Relaxed point defects in Zn9Mg24Pt16 (R3m)

Each is one defect in a periodic cell, named by the atoms that it adds and removes. Nearby atoms may have rearranged, and its site needn't be the most stable one. Unless it was free, the lattice is the bulk crystal's, which may come from another functional.

One Pt vacancy (Mg24Pt15Zn9), relaxed in r2SCAN:
48
Lattice="4.1959 7.2676 0 0 -14.5352 0 0 -24.2253 -13.6914" pbc="T T T"
Mg 1.697 -34.895 -13.356
Mg 2.482 -27.535 -13.339
Mg 4.107 -24.72 -13.339
Zn 4.188 -21.798 -12.903
Mg 2.4 -30.456 -12.209
Mg 1.842 -23.138 -12.144
Mg 4.176 -19.097 -12.144
Pt 0.027 -30.877 -10.925
Pt 1.578 -28.19 -10.925
Pt 2.611 -20.888 -10.857
Mg 2.489 -25.662 -10.553
Mg 1.701 -18.393 -10.563
Mg 4.191 -14.079 -10.563
Pt 0.014 -24.233 -10.508
Zn 0.015 -26.65 -9.383
Zn 2.108 -23.026 -9.383
Zn 2.108 -15.752 -9.391
Pt 4.191 -21.8 -8.365
Mg 1.705 -20.365 -8.219
Mg 2.48 -13.101 -8.229
Mg 4.194 -10.132 -8.229
Pt 1.566 -25.13 -7.919
Pt 0.004 -22.406 -7.929
Pt 2.623 -17.87 -7.929
Mg 1.697 -15.515 -6.55
Mg 0 -12.555 -6.532
Mg 2.481 -8.258 -6.532
Zn 0 -24.225 -6.007
Mg 1.687 -18.372 -5.47
Mg 4.166 -14.078 -5.47
Mg 2.457 -11.108 -5.447
Pt 2.626 -16.051 -4.124
Pt 1.537 -8.753 -4.055
Pt 4.153 -4.222 -4.055
Mg 2.475 -6.274 -3.87
Mg 1.683 -13.54 -3.773
Mg 4.175 -9.223 -3.773
Pt 4.177 -12.102 -3.631
Zn 2.122 -10.915 -2.565
Zn 2.03 -3.644 -2.583
Zn 4.171 0.064 -2.583
Mg 1.853 -1.07 -1.584
Mg 2.357 -8.294 -1.501
Mg 4.165 -5.162 -1.501
Pt 4.195 -2.422 -1.502
Pt 0.001 -2.93 -1.028
Pt 2.538 1.464 -1.028
Zn 0.069 -0.04 -0.01
